Relaxed structures from a DFT study of interstitial H at the Σ11 (113)[1-10] symmetric tilt grain boundary in fluorite NiSi2

They can include metastable forms and reference structures, such as a clean host or a free molecule. Learned potentials proposed many of the starting structures, and made any amorphous part.

A periodic cell (HNi42Si84), relaxed in r2SCAN with the first 21 atoms held:
127
Lattice="5.7128 -6.3158 0 5.7128 6.3158 0 0 0 23.3645" pbc="T T T"
Si 3.197 -3.366 0
Si 7.006 -3.366 0
Si 5.135 -1.866 0
Si 8.944 -1.866 0
Ni 1.745 0.496 0
Ni 5.553 0.496 0
Ni 9.362 0.496 0
Si 5.102 2.95 0
Si 7.039 4.45 0
Si 3.672 -0.09 1.33
Si 7.48 -0.09 1.33
Si 11.289 -0.09 1.33
Ni 3.865 -2.356 1.942
Ni 7.674 -2.356 1.942
Ni 5.769 3.96 1.942
Ni 3.865 -2.356 21.422
Ni 7.674 -2.356 21.422
Ni 5.769 3.96 21.422
Si 3.672 -0.09 22.034
Si 7.48 -0.09 22.034
Si 11.289 -0.09 22.034
Si 1.862 1.623 2.091
Si 5.672 1.623 2.092
Si 9.479 1.623 2.091
Si 5.742 -2.879 3.064
Si 3.837 3.437 3.064
Si 7.646 3.437 3.064
Ni 5.689 -5.233 3.351
Ni 3.785 1.083 3.35
Ni 7.597 1.085 3.356
Si 3.81 -1.188 3.867
Si 7.618 -1.185 3.864
Si 5.714 5.129 3.867
Si 1.887 0.533 4.573
Si 5.697 0.535 4.573
Si 9.508 0.538 4.579
Ni 1.911 -1.72 5.147
Ni 5.72 -1.718 5.147
Ni 9.525 -1.716 5.147
Si 5.699 -4.029 5.356
Si 3.793 2.288 5.353
Si 7.606 2.288 5.36
Si 3.817 -2.289 6.337
Si 7.623 -2.287 6.334
Si 5.716 4.03 6.334
Ni 1.89 1.715 6.542
Ni 5.697 1.72 6.542
Ni 9.514 1.723 6.554
Si 1.91 -0.539 7.119
Si 5.72 -0.535 7.12
Si 9.523 -0.53 7.118
Si 5.709 -5.123 7.841
Si 3.798 1.179 7.821
Si 7.607 1.185 7.819
Ni 3.825 -1.093 8.336
Ni 7.626 -1.079 8.342
Ni 5.716 5.237 8.334
Si 3.791 -3.442 8.648
Si 7.585 -3.422 8.616
Si 5.669 2.881 8.624
Si 1.927 -1.649 9.579
Si 5.742 -1.597 9.633
Si 9.537 -1.628 9.597
Ni 3.733 2.352 9.735
Ni 7.549 2.352 9.732
Ni 5.695 -3.944 9.777
Si 3.903 0.082 10.342
Si 0.113 0.064 10.365
Si 7.703 0.112 10.364
Si 4.382 -4.472 11.683
Si 6.434 -2.944 11.682
H 7.746 -2.204 11.682
Ni 2.036 -0.607 11.682
Ni 9.638 -0.499 11.683
Ni 5.766 -0.353 11.684
Si 2.464 1.696 11.682
Si 6.242 1.933 11.682
Si 8.229 3.343 11.682
Si 4.355 3.371 11.683
Si 0.113 0.064 13.002
Si 3.901 0.082 13.024
Si 7.703 0.11 13.004
Ni 5.696 -3.947 13.588
Ni 3.733 2.349 13.63
Ni 7.549 2.35 13.633
Si 5.741 -1.599 13.732
Si 1.927 -1.651 13.785
Si 9.537 -1.63 13.768
Si 3.791 -3.443 14.717
Si 5.669 2.881 14.74
Si 7.586 -3.422 14.75
Ni 3.823 -1.095 15.028
Ni 7.626 -1.081 15.022
Ni 5.715 5.234 15.03
Si 5.71 -5.126 15.525
Si 3.798 1.177 15.545
Si 7.608 1.182 15.546
Si 1.909 -0.539 16.247
Si 5.719 -0.536 16.245
Si 9.522 -0.531 16.247
Ni 1.889 1.713 16.823
Ni 5.696 1.719 16.823
Ni 9.513 1.721 16.811
Si 3.817 -2.291 17.028
Si 7.622 -2.288 17.031
Si 5.716 4.028 17.031
Si 5.698 -4.028 18.009
Si 3.793 2.288 18.011
Si 7.605 2.289 18.004
Ni 1.911 -1.719 18.218
Ni 5.721 -1.717 18.218
Ni 9.526 -1.716 18.218
Si 1.888 0.532 18.793
Si 5.697 0.534 18.791
Si 9.508 0.536 18.786
Si 3.81 -1.186 19.497
Si 7.618 -1.184 19.5
Si 5.713 5.13 19.498
Ni 5.689 -5.232 20.015
Ni 3.786 1.083 20.015
Ni 7.596 1.086 20.01
Si 5.741 -2.88 20.299
Si 3.836 3.437 20.299
Si 7.646 3.437 20.299
Si 1.862 1.624 21.273
Si 5.672 1.624 21.272
Si 9.479 1.624 21.273

A periodic cell (HNi42Si84), relaxed in r2SCAN with the first 21 atoms held:
127
Lattice="5.7128 -6.3158 0 5.7128 6.3158 0 0 0 23.3645" pbc="T T T"
Si 3.197 -3.366 0
Si 7.006 -3.366 0
Si 5.135 -1.866 0
Si 8.944 -1.866 0
Ni 1.745 0.496 0
Ni 5.553 0.496 0
Ni 9.362 0.496 0
Si 5.102 2.95 0
Si 7.039 4.45 0
Si 3.672 -0.09 1.33
Si 7.48 -0.09 1.33
Si 11.289 -0.09 1.33
Ni 3.865 -2.356 1.942
Ni 7.674 -2.356 1.942
Ni 5.769 3.96 1.942
Ni 3.865 -2.356 21.422
Ni 7.674 -2.356 21.422
Ni 5.769 3.96 21.422
Si 3.672 -0.09 22.034
Si 7.48 -0.09 22.034
Si 11.289 -0.09 22.034
Si 1.867 1.624 2.086
Si 5.673 1.623 2.087
Si 9.483 1.624 2.087
Si 5.744 -2.878 3.059
Si 3.839 3.435 3.055
Si 7.648 3.439 3.057
Ni 5.699 -5.232 3.347
Ni 3.789 1.084 3.349
Ni 7.598 1.084 3.347
Si 3.814 -1.185 3.859
Si 7.621 -1.185 3.859
Si 5.719 5.132 3.856
Si 1.894 0.535 4.569
Si 5.701 0.534 4.563
Si 9.513 0.533 4.557
Ni 1.917 -1.717 5.141
Ni 5.725 -1.715 5.14
Ni 9.531 -1.72 5.135
Si 5.711 -4.025 5.344
Si 3.795 2.286 5.346
Si 7.61 2.288 5.342
Si 3.822 -2.284 6.324
Si 7.629 -2.294 6.325
Si 5.725 4.037 6.308
Ni 1.897 1.716 6.545
Ni 5.702 1.719 6.538
Ni 9.525 1.719 6.521
Si 1.911 -0.536 7.111
Si 5.728 -0.538 7.107
Si 9.535 -0.534 7.096
Si 5.708 -5.13 7.817
Si 3.799 1.187 7.802
Si 7.633 1.163 7.765
Ni 3.826 -1.066 8.332
Ni 7.642 -1.098 8.329
Ni 5.723 5.228 8.333
Si 3.791 -3.423 8.597
Si 7.599 -3.447 8.63
Si 5.674 2.895 8.569
Si 1.938 -1.617 9.597
Si 5.745 -1.623 9.576
Si 9.547 -1.605 9.583
Ni 5.647 -3.949 9.735
Ni 7.561 2.362 9.65
Ni 3.797 2.33 9.762
Si 0.104 0.109 10.349
Si 7.742 0.098 10.349
Si 3.889 0.055 10.362
Si 5.869 1.839 11.03
Ni 5.832 -0.456 11.647
Si 4.319 -4.412 11.665
Si 6.27 -2.916 11.678
Ni 2.011 -0.471 11.679
Ni 9.645 -0.462 11.676
Si 2.406 1.889 11.682
Si 8.027 3.259 11.693
Si 4.291 3.476 11.709
Si 5.804 -6.194 13.016
Si 3.897 0.1 13.016
Si 7.696 0.142 13.005
H 6.031 2.083 13.452
Ni 5.609 -3.928 13.619
Ni 3.698 2.389 13.618
Ni 7.519 2.379 13.732
Si 1.925 -1.597 13.765
Si 5.741 -1.582 13.765
Si 9.518 -1.568 13.79
Si 3.756 -3.417 14.768
Si 7.543 -3.418 14.752
Si 5.604 2.944 14.815
Ni 3.814 -1.062 15.031
Ni 7.618 -1.07 15.048
Ni 5.711 5.249 15.031
Si 5.69 -5.109 15.544
Si 3.78 1.205 15.543
Si 7.624 1.181 15.621
Si 1.901 -0.525 16.254
Si 5.706 -0.515 16.259
Si 9.519 -0.518 16.271
Ni 1.881 1.724 16.824
Ni 5.685 1.745 16.82
Ni 9.519 1.73 16.852
Si 3.815 -2.272 17.039
Si 7.617 -2.281 17.042
Si 5.716 4.062 17.071
Si 5.701 -4.013 18.025
Si 3.781 2.299 18.018
Si 7.599 2.299 18.022
Ni 1.912 -1.706 18.227
Ni 5.717 -1.701 18.225
Ni 9.519 -1.705 18.233
Si 1.887 0.544 18.797
Si 5.691 0.547 18.795
Si 9.506 0.542 18.813
Si 3.808 -1.178 19.507
Si 7.612 -1.176 19.508
Si 5.712 5.141 19.513
Ni 5.693 -5.225 20.024
Ni 3.783 1.09 20.017
Ni 7.589 1.092 20.018
Si 5.741 -2.871 20.305
Si 3.835 3.44 20.308
Si 7.646 3.444 20.308
Si 1.864 1.627 21.279
Si 5.667 1.626 21.278
Si 9.478 1.627 21.277

A periodic cell (HNi42Si84), relaxed in r2SCAN with the first 21 atoms held:
127
Lattice="5.7128 -6.3158 0 5.7128 6.3158 0 0 0 23.3645" pbc="T T T"
Si 3.197 -3.366 0
Si 7.006 -3.366 0
Si 5.135 -1.866 0
Si 8.944 -1.866 0
Ni 1.745 0.496 0
Ni 5.553 0.496 0
Ni 9.362 0.496 0
Si 5.102 2.95 0
Si 7.039 4.45 0
Si 3.672 -0.09 1.33
Si 7.48 -0.09 1.33
Si 11.289 -0.09 1.33
Ni 3.865 -2.356 1.942
Ni 7.674 -2.356 1.942
Ni 5.769 3.96 1.942
Ni 3.865 -2.356 21.422
Ni 7.674 -2.356 21.422
Ni 5.769 3.96 21.422
Si 3.672 -0.09 22.034
Si 7.48 -0.09 22.034
Si 11.289 -0.09 22.034
Si 1.859 1.624 2.087
Si 5.665 1.624 2.086
Si 9.475 1.624 2.088
Si 5.74 -2.877 3.057
Si 3.836 3.437 3.06
Si 7.644 3.441 3.063
Ni 5.686 -5.23 3.349
Ni 3.781 1.083 3.348
Ni 7.584 1.086 3.345
Si 3.804 -1.186 3.862
Si 7.612 -1.183 3.857
Si 5.71 5.132 3.861
Si 1.884 0.539 4.569
Si 5.688 0.537 4.571
Si 9.494 0.535 4.558
Ni 1.904 -1.709 5.148
Ni 5.715 -1.719 5.142
Ni 9.523 -1.716 5.139
Si 5.683 -4.027 5.345
Si 3.778 2.289 5.346
Si 7.578 2.295 5.344
Si 3.809 -2.282 6.331
Si 7.619 -2.281 6.32
Si 5.711 4.03 6.331
Ni 1.877 1.72 6.545
Ni 5.673 1.724 6.538
Ni 9.473 1.726 6.517
Si 1.909 -0.536 7.123
Si 5.707 -0.527 7.106
Si 9.512 -0.527 7.099
Si 5.654 -5.136 7.75
Si 3.788 1.183 7.834
Si 7.587 1.2 7.814
Ni 3.828 -1.094 8.347
Ni 7.617 -1.064 8.323
Ni 5.706 5.242 8.333
Si 3.772 -3.453 8.619
Si 7.594 -3.403 8.598
Si 5.666 2.879 8.624
Si 1.94 -1.622 9.596
Si 5.753 -1.62 9.6
Si 9.52 -1.641 9.583
Ni 5.669 -3.995 9.72
Ni 7.552 2.37 9.739
Ni 3.733 2.359 9.756
H 6.755 -5.001 10.11
Si 7.751 0.104 10.348
Si 0.107 -0.046 10.39
Si 3.943 0.094 10.369
Si 4.365 -4.429 11.716
Si 6.335 -2.942 11.685
Ni 2.085 -0.514 11.716
Ni 5.881 -0.496 11.688
Ni 9.685 -0.479 11.685
Si 6.315 1.866 11.695
Si 4.458 3.37 11.687
Si 8.234 3.379 11.685
Si 2.531 1.886 11.776
Si 0.155 0.095 13.028
Si 3.967 0.091 13.031
Si 7.76 0.088 13.021
Ni 5.668 -3.958 13.628
Ni 7.582 2.35 13.633
Ni 3.783 2.37 13.65
Si 1.955 -1.634 13.793
Si 5.764 -1.625 13.785
Si 9.578 -1.614 13.779
Si 3.795 -3.432 14.753
Si 7.604 -3.434 14.75
Si 5.711 2.886 14.758
Ni 3.84 -1.081 15.041
Ni 7.648 -1.084 15.037
Ni 5.746 5.238 15.04
Si 5.72 -5.126 15.554
Si 3.819 1.187 15.562
Si 7.625 1.184 15.555
Si 1.929 -0.529 16.26
Si 5.738 -0.531 16.261
Si 9.545 -0.532 16.259
Ni 1.902 1.721 16.83
Ni 5.714 1.719 16.834
Ni 9.52 1.72 16.83
Si 3.829 -2.287 17.043
Si 7.638 -2.287 17.04
Si 5.733 4.029 17.043
Si 5.71 -4.025 18.018
Si 3.806 2.292 18.016
Si 7.616 2.291 18.019
Ni 1.923 -1.715 18.226
Ni 5.733 -1.716 18.226
Ni 9.54 -1.716 18.226
Si 1.897 0.536 18.799
Si 5.707 0.534 18.801
Si 9.515 0.536 18.799
Si 3.819 -1.183 19.503
Si 7.628 -1.183 19.504
Si 5.723 5.133 19.504
Ni 5.698 -5.23 20.019
Ni 3.794 1.085 20.016
Ni 7.604 1.085 20.02
Si 5.744 -2.879 20.306
Si 3.84 3.437 20.305
Si 7.648 3.437 20.306
Si 1.868 1.626 21.276
Si 5.677 1.626 21.275
Si 9.486 1.626 21.277

A periodic cell (HNi42Si84), relaxed in r2SCAN with the first 21 atoms held:
127
Lattice="5.7128 -6.3158 0 5.7128 6.3158 0 0 0 23.3645" pbc="T T T"
Si 3.197 -3.366 0
Si 7.006 -3.366 0
Si 5.135 -1.866 0
Si 8.944 -1.866 0
Ni 1.745 0.496 0
Ni 5.553 0.496 0
Ni 9.362 0.496 0
Si 5.102 2.95 0
Si 7.039 4.45 0
Si 3.672 -0.09 1.33
Si 7.48 -0.09 1.33
Si 11.289 -0.09 1.33
Ni 3.865 -2.356 1.942
Ni 7.674 -2.356 1.942
Ni 5.769 3.96 1.942
Ni 3.865 -2.356 21.422
Ni 7.674 -2.356 21.422
Ni 5.769 3.96 21.422
Si 3.672 -0.09 22.034
Si 7.48 -0.09 22.034
Si 11.289 -0.09 22.034
Si 1.862 1.624 2.085
Si 5.668 1.624 2.086
Si 9.478 1.624 2.086
Si 5.741 -2.876 3.059
Si 3.837 3.437 3.054
Si 7.646 3.439 3.056
Ni 5.691 -5.231 3.344
Ni 3.783 1.085 3.347
Ni 7.591 1.086 3.347
Si 3.808 -1.184 3.858
Si 7.613 -1.184 3.858
Si 5.711 5.133 3.854
Si 1.885 0.536 4.565
Si 5.694 0.536 4.562
Si 9.506 0.534 4.557
Ni 1.909 -1.715 5.139
Ni 5.717 -1.712 5.143
Ni 9.521 -1.718 5.134
Si 5.697 -4.023 5.341
Si 3.781 2.288 5.343
Si 7.598 2.289 5.341
Si 3.813 -2.283 6.324
Si 7.62 -2.289 6.327
Si 5.714 4.041 6.301
Ni 1.878 1.718 6.539
Ni 5.687 1.722 6.536
Ni 9.511 1.721 6.519
Si 1.897 -0.534 7.106
Si 5.716 -0.534 7.108
Si 9.519 -0.529 7.095
Si 5.691 -5.128 7.817
Si 3.777 1.184 7.79
Si 7.619 1.172 7.767
Ni 3.811 -1.068 8.331
Ni 7.629 -1.086 8.335
Ni 5.702 5.23 8.328
Si 3.781 -3.427 8.599
Si 7.581 -3.442 8.625
Si 5.657 2.9 8.559
Si 1.91 -1.617 9.579
Si 5.738 -1.626 9.576
Si 9.53 -1.607 9.587
Ni 5.641 -3.951 9.739
Ni 7.546 2.375 9.658
Ni 3.766 2.321 9.752
Si 0.115 0.102 10.348
Si 3.882 0.039 10.363
Si 7.752 0.121 10.367
Si 5.774 1.786 10.917
Si 4.355 -4.437 11.693
Si 6.286 -2.914 11.675
Ni 2.038 -0.503 11.693
Ni 5.85 -0.462 11.651
Ni 9.663 -0.473 11.68
Si 2.411 1.879 11.729
Si 8.135 3.307 11.667
Si 4.291 3.465 11.711
H 6.734 2.495 12.431
Si 0.114 0.103 13.022
Si 3.942 0.116 13.031
Si 7.71 0.128 13.035
Ni 5.661 -3.94 13.622
Ni 3.755 2.392 13.63
Ni 7.605 2.405 13.706
Si 1.963 -1.578 13.8
Si 5.757 -1.593 13.773
Si 9.537 -1.567 13.805
Si 3.813 -3.4 14.777
Si 7.589 -3.421 14.761
Si 5.68 2.906 14.763
Ni 3.847 -1.043 15.046
Ni 5.726 5.263 15.043
Ni 7.627 -1.073 15.058
Si 5.711 -5.106 15.556
Si 3.812 1.217 15.561
Si 7.616 1.195 15.583
Si 1.92 -0.515 16.261
Si 5.729 -0.51 16.276
Si 9.531 -0.512 16.273
Ni 1.895 1.732 16.834
Ni 5.702 1.741 16.844
Ni 9.518 1.739 16.843
Si 3.825 -2.265 17.046
Si 5.723 4.048 17.044
Si 7.627 -2.276 17.05
Si 5.707 -4.015 18.027
Si 3.796 2.304 18.024
Si 7.608 2.305 18.025
Ni 1.918 -1.702 18.226
Ni 5.725 -1.706 18.236
Ni 9.532 -1.703 18.232
Si 1.893 0.545 18.801
Si 5.702 0.545 18.804
Si 9.512 0.547 18.806
Si 3.813 -1.176 19.509
Si 7.622 -1.175 19.51
Si 5.719 5.139 19.507
Ni 5.697 -5.226 20.024
Ni 3.79 1.091 20.021
Ni 7.599 1.092 20.022
Si 5.743 -2.875 20.309
Si 3.838 3.443 20.308
Si 7.647 3.445 20.305
Si 1.867 1.628 21.279
Si 5.674 1.627 21.278
Si 9.484 1.628 21.278

A periodic cell (HNi42Si84), relaxed in r2SCAN with the first 21 atoms held:
127
Lattice="5.7128 -6.3158 0 5.7128 6.3158 0 0 0 23.3645" pbc="T T T"
Si 3.197 -3.366 0
Si 7.006 -3.366 0
Si 5.135 -1.866 0
Si 8.944 -1.866 0
Ni 1.745 0.496 0
Ni 5.553 0.496 0
Ni 9.362 0.496 0
Si 5.102 2.95 0
Si 7.039 4.45 0
Si 3.672 -0.09 1.33
Si 7.48 -0.09 1.33
Si 11.289 -0.09 1.33
Ni 3.865 -2.356 1.942
Ni 7.674 -2.356 1.942
Ni 5.769 3.96 1.942
Ni 3.865 -2.356 21.422
Ni 7.674 -2.356 21.422
Ni 5.769 3.96 21.422
Si 3.672 -0.09 22.034
Si 7.48 -0.09 22.034
Si 11.289 -0.09 22.034
Si 1.86 1.624 2.086
Si 5.666 1.624 2.087
Si 9.477 1.624 2.089
Si 5.74 -2.878 3.055
Si 3.837 3.437 3.058
Si 7.644 3.441 3.063
Ni 5.689 -5.229 3.349
Ni 3.78 1.084 3.349
Ni 7.587 1.087 3.348
Si 3.803 -1.184 3.861
Si 7.613 -1.18 3.852
Si 5.714 5.133 3.86
Si 1.885 0.539 4.572
Si 5.689 0.537 4.57
Si 9.498 0.536 4.559
Ni 1.906 -1.71 5.148
Ni 5.711 -1.717 5.138
Ni 9.53 -1.714 5.135
Si 5.681 -4.027 5.344
Si 3.785 2.289 5.347
Si 7.583 2.295 5.348
Si 3.809 -2.285 6.332
Si 7.619 -2.265 6.289
Si 5.715 4.029 6.332
Ni 1.876 1.73 6.549
Ni 5.68 1.719 6.542
Ni 9.478 1.72 6.524
Si 1.912 -0.533 7.12
Si 5.715 -0.533 7.109
Si 9.52 -0.533 7.104
Si 5.657 -5.14 7.758
Si 3.8 1.187 7.831
Si 7.595 1.192 7.818
Ni 3.828 -1.085 8.342
Ni 7.628 -1.086 8.333
Ni 5.715 5.242 8.335
Si 7.633 -3.386 8.54
Si 3.781 -3.441 8.62
Si 5.679 2.885 8.625
Si 1.937 -1.611 9.6
Si 5.748 -1.61 9.603
Si 9.549 -1.626 9.606
Ni 5.692 -3.991 9.714
Ni 7.561 2.367 9.737
H 7.184 -4.416 9.782
Ni 3.753 2.361 9.759
Si 0.107 0.046 10.377
Si 3.936 0.096 10.372
Si 7.747 0.103 10.355
Si 4.4 -4.452 11.699
Si 6.328 -2.932 11.693
Ni 2.061 -0.488 11.699
Ni 5.867 -0.483 11.692
Ni 9.666 -0.497 11.696
Si 6.309 1.877 11.689
Si 4.436 3.369 11.7
Si 8.25 3.369 11.68
Si 2.503 1.879 11.814
Si 0.136 0.089 13.023
Si 3.954 0.09 13.031
Si 7.75 0.092 13.024
Ni 5.668 -3.959 13.631
Ni 7.579 2.358 13.628
Ni 3.777 2.365 13.664
Si 1.95 -1.627 13.781
Si 5.759 -1.621 13.786
Si 9.567 -1.617 13.79
Si 3.791 -3.433 14.751
Si 7.599 -3.433 14.756
Si 5.709 2.887 14.758
Ni 3.834 -1.082 15.04
Ni 7.64 -1.082 15.041
Ni 5.741 5.24 15.04
Si 5.718 -5.126 15.555
Si 3.817 1.183 15.571
Si 7.623 1.187 15.551
Si 1.924 -0.529 16.26
Si 5.732 -0.53 16.262
Si 9.54 -0.531 16.259
Ni 1.899 1.721 16.833
Ni 5.715 1.72 16.835
Ni 9.518 1.72 16.829
Si 3.826 -2.288 17.041
Si 7.634 -2.286 17.043
Si 5.732 4.03 17.042
Si 5.707 -4.025 18.019
Si 3.805 2.292 18.017
Si 7.615 2.292 18.02
Ni 1.922 -1.715 18.226
Ni 5.729 -1.716 18.227
Ni 9.539 -1.715 18.225
Si 1.896 0.535 18.8
Si 5.707 0.535 18.801
Si 9.514 0.536 18.799
Si 3.817 -1.182 19.504
Si 7.626 -1.183 19.504
Si 5.721 5.133 19.504
Ni 5.697 -5.23 20.019
Ni 3.794 1.086 20.017
Ni 7.604 1.085 20.02
Si 5.743 -2.879 20.306
Si 3.839 3.437 20.305
Si 7.648 3.437 20.306
Si 1.868 1.625 21.276
Si 5.677 1.626 21.276
Si 9.486 1.626 21.277

A periodic cell (HNi42Si84), relaxed in r2SCAN with the first 21 atoms held:
127
Lattice="5.7128 -6.3158 0 5.7128 6.3158 0 0 0 23.3645" pbc="T T T"
Si 3.197 -3.366 0
Si 7.006 -3.366 0
Si 5.135 -1.866 0
Si 8.944 -1.866 0
Ni 1.745 0.496 0
Ni 5.553 0.496 0
Ni 9.362 0.496 0
Si 5.102 2.95 0
Si 7.039 4.45 0
Si 3.672 -0.09 1.33
Si 7.48 -0.09 1.33
Si 11.289 -0.09 1.33
Ni 3.865 -2.356 1.942
Ni 7.674 -2.356 1.942
Ni 5.769 3.96 1.942
Ni 3.865 -2.356 21.422
Ni 7.674 -2.356 21.422
Ni 5.769 3.96 21.422
Si 3.672 -0.09 22.034
Si 7.48 -0.09 22.034
Si 11.289 -0.09 22.034
Si 1.864 1.625 2.089
Si 5.671 1.625 2.089
Si 9.479 1.625 2.089
Si 5.743 -2.878 3.058
Si 3.838 3.437 3.061
Si 7.645 3.437 3.057
Ni 5.69 -5.231 3.347
Ni 7.594 1.085 3.349
Ni 3.788 1.084 3.35
Si 3.809 -1.184 3.86
Si 7.62 -1.184 3.861
Si 5.711 5.131 3.86
Si 1.889 0.537 4.567
Si 5.699 0.539 4.572
Si 9.506 0.534 4.567
Ni 1.906 -1.718 5.133
Ni 5.722 -1.714 5.137
Ni 9.529 -1.717 5.142
Si 5.698 -4.023 5.346
Si 7.602 2.29 5.349
Si 3.796 2.291 5.35
Si 3.814 -2.29 6.312
Si 7.624 -2.278 6.329
Si 5.72 4.032 6.332
Ni 1.889 1.726 6.534
Ni 5.702 1.725 6.544
Ni 9.507 1.72 6.531
Si 1.899 -0.528 7.094
Si 5.719 -0.529 7.104
Si 9.526 -0.529 7.108
Si 5.705 -5.123 7.813
Si 3.798 1.196 7.81
Si 7.613 1.202 7.824
Ni 3.807 -1.085 8.296
Ni 7.625 -1.066 8.327
Ni 5.72 5.239 8.33
Si 3.787 -3.434 8.609
Si 7.59 -3.424 8.616
Si 5.686 2.883 8.631
Si 1.927 -1.614 9.576
Si 5.735 -1.618 9.577
Si 9.543 -1.608 9.587
Ni 5.663 -3.952 9.732
Ni 3.751 2.367 9.738
Ni 7.577 2.379 9.752
Si 0.138 0.096 10.349
Si 3.869 0.076 10.283
Si 7.759 0.099 10.364
Si 4.419 -4.454 11.682
Si 6.344 -2.958 11.682
Si 2.64 -2.866 11.683
Ni 5.855 -0.576 11.683
Ni 2.073 -0.48 11.684
Ni 9.688 -0.482 11.684
H 5.278 0.927 11.666
Si 2.513 1.876 11.683
Si 6.397 2.083 11.685
Si 4.422 3.428 11.682
Si 0.137 0.096 13.018
Si 7.757 0.099 13.004
Si 3.872 0.076 13.085
Ni 5.664 -3.953 13.633
Ni 3.754 2.364 13.626
Ni 7.578 2.377 13.616
Si 1.927 -1.615 13.79
Si 5.734 -1.62 13.789
Si 9.543 -1.612 13.779
Si 7.591 -3.426 14.749
Si 5.686 2.883 14.736
Si 3.788 -3.435 14.758
Ni 7.625 -1.07 15.037
Ni 5.719 5.237 15.035
Ni 3.805 -1.088 15.07
Si 7.613 1.198 15.543
Si 5.705 -5.125 15.552
Si 3.797 1.193 15.555
Si 1.898 -0.529 16.272
Si 5.719 -0.529 16.261
Si 9.525 -0.529 16.257
Ni 1.888 1.724 16.83
Ni 5.701 1.724 16.82
Ni 9.506 1.718 16.834
Si 7.624 -2.281 17.037
Si 5.719 4.031 17.035
Si 3.814 -2.291 17.055
Si 5.697 -4.023 18.017
Si 3.795 2.291 18.014
Si 7.601 2.29 18.015
Ni 1.906 -1.718 18.233
Ni 5.722 -1.714 18.228
Ni 9.529 -1.717 18.223
Si 1.889 0.536 18.798
Si 5.699 0.538 18.793
Si 9.507 0.534 18.798
Si 3.809 -1.183 19.504
Si 7.619 -1.183 19.504
Si 5.71 5.133 19.505
Ni 5.691 -5.23 20.018
Ni 3.788 1.085 20.016
Ni 7.595 1.085 20.017
Si 5.742 -2.879 20.305
Si 3.837 3.437 20.302
Si 7.645 3.435 20.307
Si 1.864 1.626 21.275
Si 5.672 1.626 21.275
Si 9.48 1.626 21.274

A slab (HNi42Si84), relaxed in r2SCAN with the first 21 atoms held:
127
Lattice="5.7128 -6.3158 0 5.7128 6.3158 0 0 0 35.05" pbc="T T F"
Ni 3.911 -2.376 16.39
Ni 7.72 -2.376 16.39
Ni 5.816 3.94 16.39
Si 3.719 -0.104 16.989
Si 7.528 -0.104 16.989
Si 5.624 6.212 16.989
Si 3.239 -3.394 18.323
Si 7.047 -3.394 18.323
Si 5.179 -1.893 18.329
Si 8.988 -1.893 18.329
Ni 1.791 0.472 18.328
Ni 5.599 0.472 18.328
Ni 9.408 0.472 18.328
Si 5.143 2.922 18.323
Si 7.084 4.423 18.329
Si 3.718 -0.099 19.673
Si 7.527 -0.099 19.673
Si 5.623 6.217 19.673
Ni 3.9 -2.373 20.252
Ni 7.709 -2.373 20.252
Ni 5.804 3.943 20.252
Si 5.749 -2.817 6.496
Si 3.845 3.499 6.496
Si 7.653 3.499 6.496
Ni 1.941 -0.484 6.908
Ni 5.749 -0.484 6.908
Ni 9.558 -0.484 6.908
Si 1.935 1.873 7.083
Si 5.744 1.873 7.084
Si 9.552 1.873 7.084
Si 5.75 -6.231 7.938
Si 3.846 0.085 7.938
Si 7.654 0.084 7.938
Ni 5.745 -3.959 8.575
Ni 3.841 2.356 8.576
Ni 7.649 2.357 8.575
Si 1.939 -1.662 8.81
Si 5.748 -1.662 8.811
Si 9.556 -1.662 8.81
Si 3.841 -3.407 9.694
Si 7.649 -3.407 9.695
Si 5.745 2.909 9.695
Ni 3.844 -1.091 10.037
Ni 7.653 -1.091 10.037
Ni 5.749 5.224 10.037
Si 5.741 -5.144 10.489
Si 3.837 1.172 10.489
Si 7.645 1.172 10.489
Si 1.94 -0.553 11.231
Si 5.749 -0.553 11.231
Si 9.557 -0.553 11.231
Ni 1.93 1.723 11.746
Ni 5.739 1.723 11.745
Ni 9.547 1.722 11.745
Si 3.85 -2.287 12.031
Si 7.658 -2.287 12.031
Si 5.754 4.029 12.031
Si 5.739 -4.033 12.956
Si 3.835 2.283 12.957
Si 7.644 2.283 12.956
Ni 1.946 -1.726 13.213
Ni 5.754 -1.726 13.213
Ni 9.563 -1.726 13.213
Si 1.932 0.532 13.733
Si 5.74 0.532 13.733
Si 9.549 0.532 13.732
Si 3.846 -1.198 14.478
Si 7.655 -1.198 14.478
Si 5.751 5.118 14.478
Ni 5.734 -5.24 14.959
Ni 3.829 1.075 14.961
Ni 7.638 1.076 14.959
Si 5.787 -2.893 15.271
Si 3.883 3.423 15.271
Si 7.692 3.423 15.271
Si 1.904 1.607 16.232
Si 5.714 1.607 16.232
Si 9.522 1.607 16.232
Si 1.895 1.612 20.424
Si 5.705 1.612 20.424
Si 9.513 1.613 20.421
Si 5.775 -2.885 21.384
Si 3.871 3.428 21.377
Si 7.679 3.431 21.384
Ni 5.72 -5.226 21.695
Ni 3.819 1.088 21.696
Ni 7.632 1.089 21.695
Si 3.831 -1.19 22.173
Si 7.641 -1.187 22.163
Si 5.734 5.129 22.163
Si 1.918 0.547 22.93
Si 5.733 0.547 22.929
Si 9.539 0.55 22.932
Ni 1.921 -1.711 23.426
Ni 5.746 -1.711 23.427
Ni 9.547 -1.72 23.413
Si 5.722 -4.012 23.7
Si 3.821 2.293 23.706
Si 7.634 2.304 23.701
Si 7.646 -2.271 24.626
Si 3.834 -2.247 24.626
Si 5.735 4.045 24.627
Ni 1.901 1.743 24.906
Ni 5.74 1.743 24.907
Ni 9.535 1.778 24.91
Si 1.91 -0.535 25.415
Si 5.754 -0.536 25.416
Si 9.545 -0.509 25.368
Si 5.713 -5.107 26.189
Si 7.646 1.208 26.188
Si 3.822 1.253 26.175
Ni 3.832 -1.02 26.544
Ni 7.676 -1.078 26.569
Ni 5.702 5.239 26.569
Si 7.627 -3.38 26.989
Si 3.83 -3.327 27.036
Si 5.744 2.936 26.992
Si 1.923 -1.524 27.993
Si 5.731 -1.523 27.992
Si 9.542 -1.409 28.013
Ni 5.733 -3.881 28.062
Ni 7.638 2.434 28.061
Ni 3.828 2.471 28.082
Si 3.829 0.164 28.55
Si 5.756 -6.162 28.584
Si 7.616 0.154 28.582
H 3.818 3.742 29.153
